Relaxed surfaces of Sc5SiSe4 (I4/m)

Miller indices refer to the conventional cell with roughly a = 8.7 Å, c = 5.4 Å. A slab's termination, or an adsorbate's site, needn't be the most stable one. Unless it was free, the lattice is the bulk crystal's, which may come from another functional.

A (310) slab (20 Sc, 16 Se and 4 Si atoms), relaxed in r2SCAN:
40
Lattice="5.4496 0 0 2.7248 13.7066 0 0 0 23.3999" pbc="T T F"
Se 0 0.002 7.407
Se 5.45 10.942 7.434
Se 2.725 2.72 7.462
Si 5.45 5.478 7.462
Se 2.725 8.271 7.513
Sc 5.45 2.866 7.791
Sc 2.725 5.492 7.754
Sc 5.45 8.087 7.784
Sc 2.725 10.988 7.849
Sc 5.45 13.705 7.851
Sc 5.45 5.479 10.182
Sc 0 0 10.276
Sc 2.725 2.611 10.282
Sc 5.45 11.091 10.274
Si 2.725 0.002 10.38
Se 5.45 2.759 10.431
Se 2.725 5.443 10.385
Sc 2.725 8.209 10.394
Se 5.45 8.252 10.384
Se 2.725 10.94 10.419
Sc 2.725 0.015 13.006
Se 2.725 2.78 13.015
Se 5.45 5.465 12.969
Si 2.725 8.222 13.02
Se 5.45 10.99 12.981
Se 2.725 13.678 13.016
Sc 2.725 5.613 13.118
Sc 5.45 8.224 13.124
Sc 2.725 10.84 13.126
Sc 5.45 2.745 13.218
Sc 2.725 8.226 15.549
Sc 5.45 0.137 15.616
Sc 2.725 2.732 15.646
Sc 5.45 5.358 15.609
Sc 5.45 10.942 15.551
Si 5.45 2.746 15.938
Se 2.725 5.504 15.938
Se 5.45 13.659 15.887
Se 5.45 8.222 15.993
Se 2.725 10.989 15.966

A (110) slab (15 Sc, 12 Se and 3 Si atoms), relaxed in r2SCAN:
30
Lattice="5.4496 0 0 2.7248 6.1298 0 0 0 32.0596" pbc="T T F"
Se 5.45 1.377 7.338
Sc 2.725 1.359 7.754
Se 2.725 3.766 8.616
Sc 5.45 3.653 8.886
Sc 5.45 0.039 9.83
Si 5.45 6.103 9.873
Sc 2.725 2.325 11.052
Se 5.45 2.435 11.228
Sc 5.45 4.986 12.227
Se 2.725 4.882 12.324
Se 2.725 1.262 13.588
Sc 5.45 1.167 13.696
Se 5.45 3.676 14.777
Sc 2.725 3.805 14.833
Si 0 0 16.03
Sc 2.725 0 16.03
Sc 5.45 2.325 17.227
Se 2.725 2.453 17.282
Sc 2.725 4.963 18.363
Se 5.45 4.868 18.472
Se 5.45 1.248 19.736
Sc 2.725 1.144 19.833
Se 2.725 3.695 20.832
Sc 5.45 3.805 21.008
Si 2.725 0.026 22.187
Sc 2.725 6.09 22.229
Sc 2.725 2.477 23.173
Se 5.45 2.364 23.443
Sc 5.45 4.771 24.306
Se 2.725 4.753 24.722
